Relaxed surfaces of BaHgS2 (Pa-3)

Miller indices refer to the conventional cell with roughly a = 7.6 Å. A slab's termination, or an adsorbate's site, needn't be the most stable one. Unless it was free, the lattice is the bulk crystal's, which may come from another functional.

A (100) slab (8 Ba, 8 Hg and 16 S atoms), relaxed in r2SCAN+rVV10 with the first 12 atoms held:
32
Lattice="7.7858 0 0 0 7.7858 0 0 0 30.179" pbc="T T F"
Ba 0 0 13.143
Hg 3.893 0 13.143
Hg 0 3.893 13.143
Ba 3.893 3.893 13.143
S 6.436 2.543 14.493
S 5.243 6.436 14.493
S 2.543 2.543 15.686
S 1.35 6.436 15.686
Hg 0 0 17.036
Ba 3.893 0 17.036
Ba 0 3.893 17.036
Hg 3.893 3.893 17.036
S 2.325 2.716 8.102
S 1.568 6.609 8.102
Hg 0.308 0.346 9.326
Ba 3.98 0.388 9.257
Hg 3.585 4.239 9.326
Ba 7.698 4.281 9.257
S 6.577 1.645 10.572
S 5.102 5.538 10.572
S 2.549 1.362 11.813
S 1.344 5.255 11.813
S 6.442 1.362 18.366
S 5.237 5.255 18.366
S 2.684 1.645 19.607
S 1.209 5.538 19.607
Hg 4.201 0.346 20.853
Ba 0.087 0.388 20.922
Hg 7.478 4.239 20.853
Ba 3.805 4.281 20.922
S 6.218 2.716 22.077
S 5.461 6.609 22.077

A (410) slab (24 Ba, 24 Hg and 48 S atoms), relaxed in r2SCAN+rVV10 with the first 52 atoms held:
96
Lattice="7.7858 0 0 0 32.1018 0 0 0 30.9831" pbc="T T F"
Hg 0 2.833 12.659
Ba 3.893 2.833 12.659
Ba 0 18.883 12.659
Hg 3.893 18.883 12.659
S 5.243 5.627 13.352
S 6.436 21.678 13.352
S 1.35 4.47 13.641
S 5.243 9.693 13.565
Hg 0 15.107 13.603
Ba 3.893 15.107 13.603
S 2.543 20.521 13.641
S 6.436 25.744 13.565
Ba 0 31.158 13.603
Hg 3.893 31.158 13.603
S 1.35 8.536 13.854
S 2.543 24.587 13.854
Ba 0 11.33 14.547
Hg 3.893 11.33 14.547
Hg 0 27.381 14.547
Ba 3.893 27.381 14.547
S 6.436 14.124 15.241
S 5.243 30.175 15.241
S 5.243 2.139 15.453
Hg 0 7.553 15.492
Ba 3.893 7.553 15.492
S 2.543 12.967 15.53
S 6.436 18.19 15.453
Ba 0 23.604 15.492
Hg 3.893 23.604 15.492
S 1.35 29.018 15.53
S 1.35 0.982 15.743
S 2.543 17.033 15.743
Ba 0 3.777 16.436
Hg 3.893 3.777 16.436
Hg 0 19.828 16.436
Ba 3.893 19.828 16.436
S 6.436 6.571 17.129
S 5.243 22.622 17.129
S 6.436 10.637 17.342
S 5.243 26.688 17.342
Hg 0 0 17.38
Ba 3.893 0 17.38
S 2.543 5.414 17.418
Ba 0 16.051 17.38
Hg 3.893 16.051 17.38
S 1.35 21.465 17.418
S 2.543 9.48 17.631
S 1.35 25.531 17.631
Hg 0 12.274 18.324
Ba 3.893 12.274 18.324
Ba 0 28.325 18.324
Hg 3.893 28.325 18.324
S 5.159 0.384 7.951
S 1.399 30.991 8.248
Ba 0.033 1.525 8.844
Hg 3.711 1.879 8.968
S 5.326 24.795 9.892
Hg 0.058 30.081 9.887
Ba 3.941 30.355 9.861
S 2.249 3.374 9.994
S 2.437 7.583 10.183
S 1.422 23.608 10.154
Hg 3.936 26.403 10.797
Ba 0.028 26.293 10.858
S 6.411 29.131 11.468
S 6.44 1.229 11.621
S 2.538 28.085 11.65
Ba 0.096 6.701 11.786
Hg 3.807 6.651 11.754
S 5.301 17.269 11.795
Hg 0.027 22.702 11.752
Ba 3.896 22.776 11.761
S 2.538 0.032 11.983
S 1.408 16.113 12.078
S 5.301 15.044 18.906
S 6.431 31.126 19
Ba 0.003 8.381 19.223
Hg 3.92 8.455 19.231
S 1.408 13.888 19.188
Ba 3.989 24.456 19.198
Hg 7.7 24.507 19.229
S 6.431 3.073 19.333
S 2.547 29.929 19.362
S 2.518 2.027 19.515
Ba 3.921 4.865 20.125
Hg 0.043 4.754 20.186
S 5.315 7.549 20.829
S 6.33 23.575 20.8
S 6.142 27.783 20.989
Ba 0.048 0.803 21.122
Hg 3.95 1.077 21.096
S 1.433 6.363 21.091
Hg 7.604 29.279 22.015
Ba 3.926 29.633 22.139
S 5.292 0.166 22.735
S 1.266 30.774 23.032

A (210) slab (12 Ba, 12 Hg and 24 S atoms), relaxed in r2SCAN+rVV10 with the first 22 atoms held:
48
Lattice="7.7858 0 0 0 17.4096 0 0 0 30.402" pbc="T T F"
S 1.35 7.034 12.59
S 2.543 15.739 12.59
Ba 0 1.741 13.727
Hg 3.893 1.741 13.727
Hg 0 10.446 13.727
Ba 3.893 10.446 13.727
S 5.243 5.152 14.864
S 6.436 13.857 14.864
S 1.35 4.086 15.397
S 2.543 12.791 15.397
S 5.243 1.137 15.538
Ba 0 6.964 15.468
Hg 3.893 6.964 15.468
S 6.436 9.842 15.538
Hg 0 15.669 15.468
Ba 3.893 15.669 15.468
S 1.35 0.07 16.071
S 2.543 8.775 16.071
Hg 0 3.482 17.209
Ba 3.893 3.482 17.209
Ba 0 12.187 17.209
Hg 3.893 12.187 17.209
S 5.359 1.556 7.999
S 1.424 0.495 8.506
Ba 0.082 3.204 8.534
Hg 3.902 3.281 8.539
S 2.508 5.063 9.075
Ba 3.9 0.033 10.26
Hg 0.011 17.376 10.258
S 6.443 3.488 11.285
S 5.298 12.124 11.528
S 2.549 2.311 11.908
Ba 3.754 5.126 11.906
Hg 0.057 5.237 11.948
S 1.433 11.134 12.038
S 6.419 16.743 12.039
Ba 7.782 13.834 12.084
Hg 3.889 13.865 12.102
S 6.4 7.019 18.353
Hg 7.763 8.865 18.846
S 2.487 5.765 18.901
Ba 3.846 8.809 18.908
S 5.307 11.581 18.929
S 6.401 2.998 19.005
S 1.415 10.587 19.411
Ba 7.634 5.254 20.582
Hg 3.983 5.637 20.716
S 5.397 5.816 22.486

A (201) slab (12 Ba, 12 Hg and 24 S atoms), relaxed in r2SCAN+rVV10 with the first 18 atoms held:
48
Lattice="7.7858 0 0 0 17.4096 0 0 0 28.1277" pbc="T T F"
S 6.436 15.598 12.056
S 2.543 5.293 12.59
S 2.543 15.065 13.123
Ba 0 3.482 13.193
Hg 3.893 3.482 13.193
Hg 0 12.187 13.193
Ba 3.893 12.187 13.193
S 5.243 9.309 13.264
S 5.243 1.671 13.797
S 1.35 8.775 14.331
S 1.35 1.137 14.864
Hg 0 6.964 14.934
Ba 3.893 6.964 14.934
Ba 0 15.669 14.934
Hg 3.893 15.669 14.934
S 6.436 12.791 15.005
S 6.436 5.152 15.538
S 2.543 12.257 16.071
S 1.524 4.384 7.95
S 2.608 15.446 9.185
Hg 0.101 5.021 9.61
Ba 3.695 5.484 9.66
S 2.481 8.222 9.671
Hg 3.976 13.679 9.797
Ba 0.075 13.848 9.931
S 5.445 11.995 10.446
S 1.413 1.79 10.985
S 6.407 5.731 11.314
Hg 3.848 8.845 11.433
S 1.384 11.53 11.428
Ba 3.8 17.277 11.421
Ba 7.774 8.647 11.469
Hg 0.089 17.401 11.577
Hg 3.982 10.454 16.55
Hg 7.741 1.601 16.695
Ba 3.881 1.799 16.659
Ba 7.693 10.579 16.707
S 5.277 16.325 16.7
S 2.515 4.715 16.813
S 5.306 8.656 17.142
S 1.553 15.86 17.682
Ba 3.968 14.008 18.197
Hg 0.083 14.176 18.331
S 6.374 2.223 18.457
Ba 7.588 4.962 18.467
Hg 3.994 5.425 18.518
S 6.501 12.409 18.943
S 5.417 6.062 20.178
